Relaxed point defects in Bi2GeSe4 (R3m)

Each is one defect in a periodic cell, named by the atoms that it adds and removes. Nearby atoms may have rearranged, and its site needn't be the most stable one. Unless it was free, the lattice is the bulk crystal's, which may come from another functional.

Bi in place of one Se atom (Bi15Ge7Se27, atomic moments summing to 0.7 μB), loosely relaxed in r2SCAN+rVV10:
49
Lattice="-10.1702 3.523 0 -2.034 10.5691 0 -2.034 -1.1743 -13.3319" pbc="T T T"
Se -4.069 -0.002 -11.495
Se -10.177 3.513 -11.472
Se -6.097 3.532 -11.463
Se -8.168 7.037 -11.537
Se -12.218 7.086 -11.529
Se -4.07 7.054 -11.49
Se -10.124 10.541 -11.518
Bi -6.085 1.168 -9.506
Bi -8.136 4.706 -9.508
Bi -4.049 4.706 -9.511
Bi -10.163 8.21 -9.499
Bi -6.066 8.243 -9.353
Bi -2.027 1.166 -9.306
Bi -12.207 11.744 -9.316
Se -8.068 2.378 -7.904
Se -4.095 2.392 -7.887
Se -6.088 5.837 -7.909
Se -10.112 5.904 -7.873
Se -12.163 9.344 -7.881
Se -8.161 9.398 -7.897
Bi -4.066 9.36 -7.371
Se -6.096 3.497 -5.075
Se -2.052 3.482 -5.052
Se -8.14 7.008 -5.052
Se -10.203 10.558 -5.066
Se -10.162 3.524 -5.013
Se -4.083 7.032 -5.018
Se -6.125 10.532 -5.032
Ge -8.189 11.729 -3.879
Ge -2.036 1.173 -3.79
Ge -4.058 4.608 -3.83
Ge -8.087 4.694 -3.834
Ge -10.177 8.198 -3.832
Ge -6.135 8.179 -3.791
Ge -12.201 11.735 -3.801
Se -4.098 2.376 -1.669
Se -10.199 5.881 -1.668
Se -2.046 5.872 -1.661
Se -8.162 9.397 -1.662
Se -4.071 9.398 -1.666
Se -10.179 12.943 -1.657
Se -6.119 5.875 -1.646
Bi -0.007 0.004 -0.03
Bi -6.135 3.53 -0.027
Bi -2.032 3.513 -0.047
Bi -8.135 7.052 -0.011
Bi -4.054 7.079 -0.034
Bi -10.174 10.55 -0.01
Bi -6.123 10.588 -0.02

Bi in place of one Se atom (Bi15Ge7Se27, charge +1), relaxed in HSE06:
49
Lattice="-10.1702 3.523 0 -2.034 10.5691 0 -2.034 -1.1743 -13.3319" pbc="T T T"
Bi -6.089 5.885 -13.313
Se -4.067 0.022 -11.453
Se -10.175 3.538 -11.436
Se -6.109 3.538 -11.43
Se -12.247 7.099 -11.44
Se -8.136 7.063 -11.435
Se -4.055 7.065 -11.432
Se -10.155 10.585 -11.441
Bi -6.094 1.212 -9.454
Bi -2.046 1.196 -9.477
Bi -8.134 4.714 -9.469
Bi -10.159 8.237 -9.467
Bi -6.084 8.253 -9.472
Bi -12.193 11.766 -9.472
Bi -4.042 4.72 -9.44
Se -8.111 2.361 -7.915
Se -4.05 2.375 -7.901
Se -10.161 5.881 -7.918
Se -6.136 5.929 -7.877
Se -12.185 9.416 -7.911
Se -8.111 9.388 -7.898
Se -4.042 9.44 -7.922
Bi -8.088 6.97 -5.351
Se -10.135 3.406 -5.013
Se -6.114 3.356 -4.994
Se -2.126 3.557 -4.973
Se -4.05 7.086 -5.002
Se -10.258 10.504 -4.973
Se -6.008 10.577 -4.991
Ge -10.255 8.212 -4.056
Ge -8.105 4.475 -3.903
Ge -5.998 8.256 -3.861
Ge -4.131 4.719 -3.753
Ge -1.975 1.136 -3.74
Ge -8.078 11.641 -3.737
Ge -12.23 11.712 -3.738
Se -4.109 2.358 -1.616
Se -10.198 5.915 -1.603
Se -6.112 5.908 -1.578
Se -2.041 5.885 -1.612
Se -8.162 9.41 -1.597
Se -4.092 9.409 -1.607
Se -10.187 13 -1.632
Bi -0.028 0.034 -0.007
Bi -2.036 3.53 -0.009
Bi -6.12 3.558 -0.001
Bi -8.143 7.068 0
Bi -10.173 10.617 -0.031
Bi -6.132 10.585 -0.012

Bi in place of one Se atom (Bi15Ge7Se27, atomic moments summing to 0.7 μB), loosely relaxed in HSE06:
49
Lattice="-10.1702 3.523 0 -2.034 10.5691 0 -2.034 -1.1743 -13.3319" pbc="T T T"
Bi -6.09 5.884 -13.319
Se -12.214 7.077 -11.454
Se -4.065 0.019 -11.446
Se -10.157 3.532 -11.432
Se -6.108 3.525 -11.416
Se -8.136 7.064 -11.435
Se -4.06 7.075 -11.425
Se -10.163 10.573 -11.44
Bi -2.028 1.193 -9.488
Bi -8.133 4.719 -9.474
Bi -4.05 4.73 -9.454
Bi -10.151 8.232 -9.46
Bi -6.087 8.234 -9.463
Bi -12.188 11.764 -9.475
Bi -6.101 1.191 -9.441
Se -8.111 2.375 -7.911
Se -4.05 2.366 -7.92
Se -10.163 5.882 -7.92
Se -6.09 5.893 -7.909
Se -12.184 9.41 -7.914
Se -8.113 9.366 -7.887
Se -4.046 9.428 -7.929
Bi -8.142 7.018 -5.338
Se -10.152 3.435 -5.021
Se -6.106 3.38 -5.004
Se -2.117 3.518 -4.984
Se -4.041 7.058 -5.013
Se -10.244 10.537 -4.979
Se -6.041 10.562 -4.989
Ge -8.115 4.513 -3.889
Ge -10.27 8.237 -3.899
Ge -6.006 8.234 -3.851
Ge -2.002 1.148 -3.762
Ge -4.109 4.677 -3.776
Ge -12.223 11.718 -3.759
Ge -8.105 11.657 -3.758
Se -4.101 2.365 -1.61
Se -10.196 5.92 -1.604
Se -6.101 5.904 -1.586
Se -2.041 5.898 -1.606
Se -8.166 9.42 -1.594
Se -4.092 9.405 -1.597
Se -10.186 13.002 -1.64
Bi -0.022 0.033 -0.02
Bi -2.036 3.546 -0.014
Bi -6.121 3.562 -0.016
Bi -8.142 7.07 -0.005
Bi -10.178 10.631 -0.03
Bi -6.123 10.583 -0.009

Bi in place of one Se atom (Bi15Ge7Se27, charge -1), relaxed in HSE06:
49
Lattice="-10.1702 3.523 0 -2.034 10.5691 0 -2.034 -1.1743 -13.3319" pbc="T T T"
Se -12.188 7.059 -11.476
Se -4.069 0.016 -11.448
Se -10.147 3.522 -11.439
Se -6.104 3.511 -11.41
Se -8.125 7.061 -11.442
Se -4.067 7.08 -11.424
Se -10.16 10.56 -11.446
Bi -2.025 1.184 -9.502
Bi -8.125 4.718 -9.481
Bi -4.045 4.717 -9.475
Bi -10.142 8.218 -9.466
Bi -6.092 8.224 -9.451
Bi -12.172 11.759 -9.486
Bi -6.103 1.171 -9.432
Se -4.055 2.346 -7.934
Se -8.109 2.379 -7.908
Se -10.166 5.883 -7.916
Se -6.055 5.868 -7.913
Se -8.124 9.334 -7.852
Se -12.185 9.399 -7.922
Se -4.033 9.414 -7.934
Bi -8.186 7.051 -5.326
Se -6.094 3.402 -5.007
Se -10.162 3.451 -5.019
Se -2.117 3.465 -5.007
Se -4.033 7.041 -5.022
Se -6.073 10.539 -4.982
Se -10.225 10.561 -5.004
Ge -8.129 4.543 -3.873
Ge -2.027 1.145 -3.779
Ge -4.087 4.639 -3.798
Ge -10.293 8.247 -3.824
Ge -6.023 8.212 -3.843
Ge -12.216 11.712 -3.783
Ge -8.131 11.665 -3.782
Se -10.186 13.02 -1.661
Se -4.084 2.368 -1.615
Se -10.192 5.926 -1.615
Se -6.089 5.897 -1.603
Se -2.015 5.892 -1.611
Se -8.165 9.423 -1.606
Se -4.092 9.388 -1.601
Bi -0.025 0.032 -0.037
Bi -2.038 3.546 -0.014
Bi -6.112 3.56 -0.032
Bi -4.04 7.041 -0.002
Bi -8.135 7.068 -0.034
Bi -10.172 10.644 -0.033
Bi -6.112 10.573 -0.014

One Bi vacancy (Bi13Ge7Se28, charge -1), relaxed in r2SCAN+rVV10:
48
Lattice="-10.1702 3.523 0 -2.034 10.5691 0 -2.034 -1.1743 -13.3319" pbc="T T T"
Se -3.972 -0.013 -11.487
Se -10.15 3.517 -11.501
Se -6.028 3.506 -11.531
Se -12.155 7.04 -11.507
Se -8.16 7.044 -11.508
Se -4.039 7.045 -11.479
Se -10.114 10.553 -11.499
Bi -5.959 1.17 -9.597
Bi -8.132 4.637 -9.59
Bi -4.034 4.773 -9.562
Bi -2.003 1.181 -9.546
Bi -10.117 8.223 -9.476
Bi -6.044 8.217 -9.514
Bi -12.142 11.766 -9.547
Se -8.067 2.328 -7.987
Se -3.986 2.34 -7.957
Se -10.081 5.835 -7.97
Se -6.045 5.871 -7.961
Se -8.062 9.414 -7.955
Se -4.012 9.386 -7.966
Se -12.15 9.412 -7.943
Se -2.012 3.391 -5.111
Se -8.152 6.878 -5.06
Se -10.153 3.311 -5.001
Se -6.072 3.405 -5.001
Se -4.122 7.041 -4.975
Se -6.019 10.536 -4.973
Se -10.147 10.107 -4.714
Ge -10.146 7.793 -4.173
Ge -1.951 1 -3.759
Ge -8.108 4.474 -3.763
Ge -4.106 4.697 -3.787
Ge -12.344 11.666 -3.673
Ge -8.003 11.681 -3.657
Ge -5.972 8.31 -3.629
Se -10.174 6.44 -2.06
Se -4.049 2.334 -1.677
Se -6.083 5.87 -1.687
Se -3.967 9.405 -1.725
Se -2.07 5.912 -1.623
Se -8.056 9.456 -1.601
Se -10.243 13.011 -1.628
Bi -6.194 3.522 -0.075
Bi -8.141 7.069 -0.085
Bi -4.025 7.133 -0.06
Bi -5.955 10.573 -0.064
Bi -10.17 10.725 -0.077
Bi -1.995 3.538 -0.045

One Bi vacancy (Bi13Ge7Se28, charge +1), loosely relaxed in r2SCAN+rVV10:
48
Lattice="-10.1702 3.523 0 -2.034 10.5691 0 -2.034 -1.1743 -13.3319" pbc="T T T"
Bi -8.067 9.493 -13.311
Bi -6.043 5.862 -13.175
Se -3.059 -0.579 -12.965
Se -10.175 3.506 -11.456
Se -6.022 3.475 -11.499
Se -12.213 7.028 -11.455
Se -8.19 7.033 -11.477
Se -4.021 7.008 -11.356
Se -10.149 10.557 -11.413
Bi -8.174 4.626 -9.687
Bi -4.042 4.744 -9.528
Bi -10.202 8.231 -9.493
Bi -12.186 11.734 -9.491
Bi -6.025 1.151 -9.379
Bi -2.075 1.161 -9.42
Bi -6.072 8.228 -9.424
Se -10.184 5.747 -7.987
Se -6.121 5.96 -7.986
Se -7.986 2.309 -7.942
Se -12.171 9.408 -7.906
Se -8.142 9.37 -7.868
Se -4.036 9.361 -7.869
Se -4.019 2.335 -7.821
Se -2.004 3.455 -5.157
Se -4.18 7.003 -5.055
Se -8.15 7.061 -5.106
Se -10.098 3.276 -4.998
Se -6.082 3.402 -4.979
Se -6.028 10.545 -4.95
Se -10.245 10.29 -4.696
Ge -10.186 7.94 -4.19
Ge -1.911 1.055 -3.779
Ge -4.09 4.716 -3.824
Ge -6.135 8.259 -3.774
Ge -8.104 4.388 -3.719
Ge -2.211 8.08 -3.697
Ge -8 11.734 -3.63
Se -10.138 6.555 -2.166
Se -4.1 2.358 -1.683
Se -6.057 5.914 -1.595
Se -2.094 5.948 -1.598
Se -10.246 13.023 -1.639
Se -8.053 9.469 -1.544
Se -3.794 9.656 -1.38
Bi -1.941 3.452 -0.22
Bi -6.232 3.554 -0.05
Bi -10.191 10.691 -0.06
Bi -8.137 7.076 -0.03

One Bi vacancy (Bi13Ge7Se28, charge -3), relaxed in r2SCAN+rVV10:
48
Lattice="-10.1702 3.523 0 -2.034 10.5691 0 -2.034 -1.1743 -13.3319" pbc="T T T"
Bi -2.041 -1.162 -13.329
Bi -4.044 2.296 -13.306
Bi -10.135 5.938 -13.289
Bi -6.102 5.89 -13.328
Bi -12.275 9.409 -13.285
Se -4.052 -0.003 -11.503
Se -10.162 3.515 -11.485
Se -6.098 3.531 -11.49
Se -12.197 7.04 -11.514
Se -4.089 7.045 -11.484
Se -8.115 7.081 -11.494
Se -10.164 10.574 -11.481
Bi -6.068 1.048 -9.402
Bi -2.022 1.077 -9.397
Bi -8.01 4.773 -9.413
Bi -4.126 4.752 -9.407
Bi -10.067 8.265 -9.398
Bi -12.303 11.798 -9.4
Se -6.044 5.932 -7.96
Se -8.06 9.338 -7.97
Se -4.106 9.378 -7.953
Se -4.039 2.309 -7.886
Se -8.104 2.362 -7.927
Se -10.113 5.884 -7.897
Se -12.203 9.413 -7.883
Se -6.132 10.53 -5.059
Se -10.18 3.522 -5.023
Se -6.131 3.485 -5.002
Se -2.059 3.508 -5.047
Se -8.162 7.037 -5.04
Se -4.093 7.028 -5.049
Se -10.22 10.565 -5.027
Ge -2.046 1.152 -3.832
Ge -8.152 4.692 -3.794
Ge -4.08 4.682 -3.822
Ge -10.188 8.211 -3.822
Ge -6.116 8.207 -3.829
Ge -12.228 11.725 -3.801
Ge -8.151 11.706 -3.809
Se -4.086 2.363 -1.658
Se -4.083 9.412 -1.652
Se -10.189 12.928 -1.651
Se -10.172 5.872 -1.644
Se -6.117 5.884 -1.649
Se -2.056 5.898 -1.645
Se -8.153 9.41 -1.639
Bi -6.105 3.531 -0.042
Bi -6.109 10.578 -0.002

One Bi vacancy (Bi13Ge7Se28, charge -1), relaxed in HSE06:
48
Lattice="-10.1702 3.523 0 -2.034 10.5691 0 -2.034 -1.1743 -13.3319" pbc="T T T"
Se -3.982 0.019 -11.491
Se -10.125 3.534 -11.515
Se -6.024 3.5 -11.549
Se -12.151 7.031 -11.528
Se -4.029 7.022 -11.498
Se -8.169 7.057 -11.532
Se -10.121 10.559 -11.52
Bi -5.951 1.172 -9.629
Bi -2 1.188 -9.585
Bi -8.144 4.652 -9.619
Bi -4.03 4.781 -9.597
Bi -6.033 8.235 -9.553
Bi -12.141 11.781 -9.582
Bi -10.123 8.235 -9.515
Se -3.978 2.329 -8.016
Se -8.08 2.352 -8.049
Se -10.092 5.858 -8.021
Se -6.028 5.895 -8.028
Se -12.147 9.427 -8.003
Se -8.058 9.405 -8.019
Se -4.01 9.393 -8.021
Se -2.028 3.362 -5.067
Se -8.163 6.839 -5.03
Se -10.157 3.306 -4.942
Se -6.069 3.405 -4.94
Se -4.122 7.036 -4.918
Se -6.006 10.535 -4.92
Se -10.153 10.082 -4.621
Ge -10.157 7.76 -4.156
Ge -1.946 0.994 -3.707
Ge -8.117 4.468 -3.72
Ge -4.113 4.692 -3.741
Ge -5.978 8.299 -3.6
Ge -12.349 11.656 -3.635
Ge -7.984 11.673 -3.632
Se -10.171 6.469 -2.037
Se -4.048 2.331 -1.662
Se -6.081 5.858 -1.668
Se -4.007 9.369 -1.708
Se -2.084 5.912 -1.602
Se -8.037 9.463 -1.581
Se -10.216 12.978 -1.612
Bi -6.198 3.518 -0.076
Bi -8.12 7.099 -0.086
Bi -4.03 7.121 -0.057
Bi -5.959 10.586 -0.061
Bi -10.163 10.717 -0.071
Bi -2.009 3.564 -0.043

One Bi vacancy (Bi13Ge7Se28, charge -3), loosely relaxed in HSE06:
48
Lattice="-10.1702 3.523 0 -2.034 10.5691 0 -2.034 -1.1743 -13.3319" pbc="T T T"
Se -4.046 0.016 -11.455
Se -12.188 7.041 -11.467
Se -8.12 7.062 -11.478
Se -10.164 10.576 -11.476
Se -10.161 3.524 -11.444
Se -6.091 3.532 -11.449
Se -4.059 7.036 -11.449
Bi -6.007 1.18 -9.594
Bi -8.152 4.651 -9.591
Bi -4.07 4.775 -9.571
Bi -2.02 1.182 -9.529
Bi -10.141 8.231 -9.497
Bi -6.07 8.223 -9.543
Bi -12.174 11.766 -9.538
Se -4.034 2.336 -7.979
Se -8.109 2.367 -7.994
Se -10.139 5.885 -7.971
Se -6.061 5.898 -7.983
Se -12.156 9.406 -7.964
Se -8.09 9.402 -7.973
Se -4.034 9.396 -7.967
Se -10.208 3.504 -4.969
Se -6.142 3.512 -4.939
Se -2.084 3.459 -4.934
Se -8.176 6.977 -4.912
Se -4.056 7.016 -4.928
Se -6.107 10.52 -4.903
Se -10.205 10.593 -4.913
Ge -4.088 4.667 -3.752
Ge -2.052 1.109 -3.732
Ge -8.169 4.668 -3.74
Ge -10.19 8.11 -3.705
Ge -6.06 8.219 -3.69
Ge -12.198 11.746 -3.736
Ge -8.216 11.739 -3.695
Se -4.067 2.358 -1.611
Se -10.194 5.864 -1.593
Se -6.126 5.882 -1.617
Se -2.034 5.904 -1.621
Se -8.141 9.412 -1.611
Se -4.021 9.424 -1.605
Se -10.232 12.976 -1.576
Bi -6.203 3.51 -0.067
Bi -1.959 3.475 -0.058
Bi -8.23 7.001 -0.084
Bi -4.04 7.154 -0.072
Bi -5.982 10.541 -0.083
Bi -10.187 10.703 -0.082

One Bi vacancy (Bi13Ge7Se28, charge +1), relaxed in HSE06:
48
Lattice="-10.1702 3.523 0 -2.034 10.5691 0 -2.034 -1.1743 -13.3319" pbc="T T T"
Bi -8.072 9.506 -13.329
Bi -6.044 5.854 -13.17
Se -3.092 -0.574 -12.973
Se -10.153 3.514 -11.469
Se -6.024 3.494 -11.524
Se -12.216 7.036 -11.47
Se -8.2 7.036 -11.5
Se -4.009 6.999 -11.383
Se -10.165 10.561 -11.433
Bi -8.183 4.634 -9.721
Bi -4.041 4.764 -9.561
Bi -10.21 8.247 -9.538
Bi -6.056 8.237 -9.453
Bi -12.179 11.739 -9.524
Bi -6.027 1.155 -9.398
Bi -2.058 1.173 -9.446
Se -7.982 2.316 -7.993
Se -10.194 5.765 -8.031
Se -6.104 5.985 -8.037
Se -12.167 9.42 -7.956
Se -4.014 2.324 -7.877
Se -8.142 9.368 -7.924
Se -4.024 9.367 -7.918
Se -2.018 3.448 -5.119
Se -8.155 7.059 -5.069
Se -4.186 7 -4.982
Se -10.102 3.259 -4.94
Se -6.08 3.375 -4.926
Se -6.012 10.534 -4.897
Se -10.243 10.278 -4.634
Ge -10.196 7.933 -4.185
Ge -4.102 4.71 -3.782
Ge -1.906 1.058 -3.745
Ge -8.108 4.355 -3.682
Ge -2.196 8.062 -3.653
Ge -6.158 8.242 -3.742
Ge -7.978 11.71 -3.605
Se -10.14 6.567 -2.143
Se -4.095 2.357 -1.674
Se -6.066 5.906 -1.573
Se -2.103 5.939 -1.575
Se -10.227 12.999 -1.612
Se -8.05 9.465 -1.527
Se -3.811 9.669 -1.352
Bi -1.942 3.461 -0.246
Bi -6.239 3.554 -0.055
Bi -10.183 10.681 -0.059
Bi -8.127 7.102 -0.02

One interstitial Ge atom (Bi14Ge8Se28, charge +2), relaxed in r2SCAN+rVV10:
50
Lattice="-10.1702 3.523 0 -2.034 10.5691 0 -2.034 -1.1743 -13.3319" pbc="T T T"
Bi -8.136 2.335 -13.324
Se -4.063 0.058 -11.53
Se -6.093 3.545 -11.481
Se -12.218 7.048 -11.487
Se -8.175 7.042 -11.525
Se -4.033 7.055 -11.502
Se -10.16 10.551 -11.459
Se -10.155 3.523 -11.45
Bi -6.101 8.249 -9.749
Bi -6.103 1.242 -9.521
Bi -8.181 4.675 -9.486
Bi -4.014 4.69 -9.47
Bi -10.197 8.202 -9.468
Bi -12.14 11.729 -9.477
Bi -2.029 1.231 -9.437
Se -6.098 5.952 -8.031
Se -8.083 9.411 -8.03
Se -4.083 9.375 -8.005
Se -8.099 2.359 -7.891
Se -4.064 2.358 -7.882
Se -10.146 5.877 -7.858
Se -12.179 9.402 -7.873
Ge -6.117 8.19 -6.284
Se -6.098 3.423 -5.08
Se -2.054 3.503 -5.08
Se -10.092 3.551 -5.107
Se -10.266 10.589 -5.082
Se -8.029 7.11 -4.844
Se -4.216 7.06 -4.804
Se -6.091 10.383 -4.792
Ge -1.845 1.215 -3.822
Ge -4.09 4.511 -3.801
Ge -8.048 4.561 -3.828
Ge -10.292 8.317 -3.829
Ge -8.282 11.709 -3.811
Ge -12.177 11.843 -3.817
Ge -6.109 8.185 -3.328
Se -4.106 2.383 -1.683
Se -10.227 5.879 -1.707
Se -2.037 5.902 -1.707
Se -10.166 12.934 -1.681
Se -6.11 5.843 -1.596
Se -8.167 9.384 -1.625
Se -4.041 9.428 -1.624
Bi -2.058 3.552 -0.104
Bi -10.184 10.574 -0.054
Bi -6.106 10.589 -0.052
Bi -10.146 3.567 -0.038
Bi -8.167 7.029 -0.037
Bi -4.066 7.052 -0.034

One interstitial Ge atom (Bi14Ge8Se28, charge +4), relaxed in r2SCAN+rVV10:
50
Lattice="-10.1702 3.523 0 -2.034 10.5691 0 -2.034 -1.1743 -13.3319" pbc="T T T"
Bi -8.136 2.338 -13.306
Se -4.062 0.038 -11.529
Se -10.163 3.519 -11.453
Se -6.095 3.55 -11.487
Se -12.213 7.086 -11.482
Se -8.161 7.056 -11.531
Se -4.057 7.069 -11.49
Se -10.17 10.574 -11.452
Bi -6.092 8.257 -9.738
Bi -6.084 1.251 -9.511
Bi -2.041 1.262 -9.459
Bi -8.193 4.68 -9.495
Bi -4.01 4.716 -9.475
Bi -10.193 8.211 -9.463
Bi -12.15 11.739 -9.459
Se -6.099 5.944 -8.007
Se -8.087 9.424 -7.977
Se -4.106 9.412 -7.979
Se -8.096 2.369 -7.898
Se -4.055 2.385 -7.878
Se -10.162 5.883 -7.871
Se -12.174 9.416 -7.867
Ge -6.101 8.217 -6.317
Se -6.081 3.373 -5.078
Se -10.091 3.47 -5.08
Se -10.282 10.607 -5.123
Se -2.013 3.479 -5.043
Se -7.942 7.075 -4.893
Se -4.24 7.108 -4.844
Se -6.179 10.365 -4.842
Ge -8.307 11.687 -3.85
Ge -1.866 1.175 -3.784
Ge -8.021 4.518 -3.837
Ge -4.041 4.474 -3.76
Ge -10.25 8.285 -3.834
Ge -12.206 11.798 -3.847
Ge -6.117 8.192 -3.305
Se -4.104 2.399 -1.692
Se -10.228 5.885 -1.722
Se -2.027 5.897 -1.702
Se -10.164 12.954 -1.714
Se -6.12 5.851 -1.606
Se -8.177 9.384 -1.608
Se -4.059 9.429 -1.623
Bi -10.146 3.565 -0.054
Bi -2.052 3.554 -0.098
Bi -8.166 7.023 -0.032
Bi -4.065 7.049 -0.022
Bi -10.183 10.591 -0.037
Bi -6.109 10.595 -0.032

One interstitial Ge atom (Bi14Ge8Se28), relaxed in r2SCAN+rVV10:
50
Lattice="-10.1702 3.523 0 -2.034 10.5691 0 -2.034 -1.1743 -13.3319" pbc="T T T"
Se -4.023 -0.039 -11.594
Se -10.136 3.515 -11.61
Se -6.111 3.465 -11.609
Se -12.13 7.055 -11.614
Se -8.076 7.101 -11.643
Se -10.088 10.507 -11.612
Se -4.15 7.099 -11.522
Ge -5.916 8.156 -9.751
Bi -8.118 4.744 -9.665
Bi -4.028 4.656 -9.692
Bi -12.11 11.708 -9.697
Bi -6.049 1.147 -9.594
Bi -2.007 1.14 -9.615
Bi -10.102 8.198 -9.589
Se -6.004 5.912 -8.182
Se -3.977 9.302 -8.18
Se -8.097 2.437 -8.121
Se -12.242 9.336 -8.116
Se -4.027 2.319 -8.031
Se -10.128 5.854 -8.017
Se -8.993 9.906 -7.643
Bi -6.712 8.603 -6.955
Se -6.089 3.395 -5.175
Se -1.966 3.526 -5.185
Se -10.089 3.476 -5.143
Se -8.106 7.045 -4.962
Se -4.138 7.056 -5.033
Se -6.069 10.492 -4.907
Se -10.288 10.603 -4.922
Ge -1.787 1.25 -3.92
Ge -8.046 4.46 -3.911
Ge -4.046 4.593 -3.947
Ge -10.259 8.256 -3.818
Ge -12.288 11.757 -3.785
Ge -8.217 11.757 -3.794
Ge -6.042 8.137 -3.615
Se -10.151 12.958 -1.872
Se -4.045 2.389 -1.799
Se -6.067 5.846 -1.755
Se -10.179 5.85 -1.791
Se -1.996 5.858 -1.79
Se -4.028 9.367 -1.788
Se -8.131 9.4 -1.734
Bi -10.135 3.507 -0.15
Bi -6.059 3.492 -0.166
Bi -6.073 10.567 -0.173
Bi -1.987 3.464 -0.13
Bi -4.008 7.02 -0.148
Bi -8.079 7.058 -0.141
Bi -10.232 10.623 -0.13

One interstitial Ge atom (Bi14Ge8Se28, charge +3, atomic moments summing to 0.7 μB), relaxed in r2SCAN+rVV10:
50
Lattice="-10.1702 3.523 0 -2.034 10.5691 0 -2.034 -1.1743 -13.3319" pbc="T T T"
Bi -8.136 2.333 -13.317
Se -4.064 0.05 -11.53
Se -10.16 3.52 -11.452
Se -6.094 3.545 -11.481
Se -8.166 7.044 -11.527
Se -12.217 7.06 -11.483
Se -4.043 7.056 -11.496
Se -10.162 10.559 -11.455
Bi -6.095 8.251 -9.742
Bi -6.094 1.244 -9.514
Bi -8.189 4.675 -9.489
Bi -4.011 4.698 -9.473
Bi -10.193 8.203 -9.466
Bi -12.146 11.73 -9.469
Bi -2.034 1.239 -9.447
Se -6.099 5.941 -8.021
Se -8.088 9.417 -8.006
Se -4.084 9.391 -7.991
Se -8.1 2.36 -7.893
Se -4.059 2.369 -7.878
Se -10.156 5.877 -7.865
Se -12.174 9.408 -7.873
Ge -6.113 8.189 -6.306
Se -6.089 3.408 -5.08
Se -10.093 3.524 -5.092
Se -2.038 3.508 -5.063
Se -10.264 10.603 -5.098
Se -8 7.098 -4.868
Se -4.231 7.072 -4.825
Se -6.126 10.373 -4.822
Ge -1.859 1.208 -3.806
Ge -4.076 4.507 -3.785
Ge -8.043 4.555 -3.836
Ge -10.276 8.32 -3.83
Ge -8.279 11.7 -3.829
Ge -12.183 11.832 -3.821
Ge -6.113 8.192 -3.325
Se -4.106 2.387 -1.686
Se -10.228 5.877 -1.713
Se -2.03 5.898 -1.705
Se -10.169 12.938 -1.697
Se -6.114 5.846 -1.602
Se -8.169 9.384 -1.619
Se -4.051 9.427 -1.625
Bi -2.056 3.553 -0.098
Bi -10.147 3.563 -0.04
Bi -8.167 7.025 -0.034
Bi -4.066 7.05 -0.029
Bi -10.182 10.58 -0.045
Bi -6.109 10.592 -0.04

One interstitial Ge atom (Bi14Ge8Se28, charge +4), loosely relaxed in HSE06:
50
Lattice="-10.1702 3.523 0 -2.034 10.5691 0 -2.034 -1.1743 -13.3319" pbc="T T T"
Bi -8.13 2.35 -13.306
Se -8.153 7.066 -11.559
Se -4.062 0.033 -11.544
Se -10.155 3.528 -11.476
Se -6.092 3.546 -11.505
Se -12.206 7.092 -11.494
Se -4.052 7.063 -11.506
Se -10.172 10.588 -11.471
Bi -6.078 8.264 -9.761
Bi -6.075 1.256 -9.534
Bi -2.042 1.254 -9.484
Bi -8.181 4.693 -9.515
Bi -4.006 4.732 -9.503
Bi -10.174 8.22 -9.49
Bi -12.155 11.752 -9.491
Se -6.094 5.967 -8.052
Se -8.093 2.378 -7.956
Se -8.06 9.421 -8.03
Se -4.121 9.406 -8.021
Se -4.047 2.398 -7.941
Se -10.168 5.886 -7.934
Se -12.158 9.425 -7.935
Ge -6.122 8.213 -6.305
Se -10.312 10.602 -5.058
Se -6.081 3.325 -5.017
Se -10.09 3.468 -4.999
Se -2.013 3.468 -4.972
Se -7.908 7.067 -4.869
Se -4.275 7.152 -4.827
Se -6.22 10.336 -4.836
Ge -8.012 4.492 -3.785
Ge -10.258 8.273 -3.784
Ge -8.322 11.645 -3.832
Ge -12.235 11.795 -3.809
Ge -1.875 1.172 -3.731
Ge -4.055 4.446 -3.711
Ge -6.13 8.19 -3.303
Se -4.098 2.411 -1.683
Se -10.225 5.881 -1.709
Se -2.022 5.889 -1.686
Se -10.163 12.962 -1.703
Se -6.116 5.862 -1.599
Se -8.172 9.385 -1.594
Se -4.065 9.427 -1.609
Bi -10.143 3.567 -0.057
Bi -2.049 3.558 -0.096
Bi -8.154 7.028 -0.028
Bi -4.064 7.053 -0.018
Bi -10.175 10.591 -0.034
Bi -6.106 10.6 -0.026

One interstitial Ge atom (Bi14Ge8Se28, charge +3, atomic moments summing to 0.7 μB), relaxed in HSE06:
50
Lattice="-10.1702 3.523 0 -2.034 10.5691 0 -2.034 -1.1743 -13.3319" pbc="T T T"
Bi -8.133 2.342 -13.321
Se -4.061 0.042 -11.543
Se -10.153 3.525 -11.48
Se -6.094 3.54 -11.503
Se -12.212 7.066 -11.499
Se -8.153 7.056 -11.542
Se -4.047 7.06 -11.512
Se -10.161 10.572 -11.477
Bi -6.086 8.258 -9.756
Bi -6.092 1.242 -9.536
Bi -2.03 1.233 -9.479
Bi -8.178 4.686 -9.519
Bi -4.012 4.712 -9.504
Bi -10.178 8.214 -9.494
Bi -12.153 11.748 -9.499
Se -6.101 5.964 -8.059
Se -8.062 9.41 -8.043
Se -4.105 9.386 -8.022
Se -8.098 2.37 -7.948
Se -4.054 2.38 -7.946
Se -10.161 5.877 -7.928
Se -12.165 9.416 -7.94
Ge -6.121 8.185 -6.282
Se -6.093 3.375 -5.024
Se -10.087 3.522 -5.029
Se -2.039 3.498 -4.996
Se -10.277 10.596 -5.04
Se -7.987 7.085 -4.854
Se -4.254 7.087 -4.805
Se -6.145 10.354 -4.81
Ge -1.867 1.192 -3.755
Ge -8.036 4.55 -3.795
Ge -10.267 8.303 -3.789
Ge -8.281 11.668 -3.796
Ge -12.201 11.827 -3.783
Ge -4.089 4.502 -3.747
Ge -6.128 8.182 -3.323
Se -4.099 2.398 -1.672
Se -10.224 5.876 -1.692
Se -2.026 5.89 -1.688
Se -10.169 12.939 -1.682
Se -6.116 5.859 -1.589
Se -8.166 9.384 -1.601
Se -4.064 9.421 -1.612
Bi -2.047 3.559 -0.094
Bi -10.15 3.565 -0.046
Bi -8.166 7.035 -0.024
Bi -4.062 7.051 -0.025
Bi -10.179 10.579 -0.043
Bi -6.107 10.6 -0.038
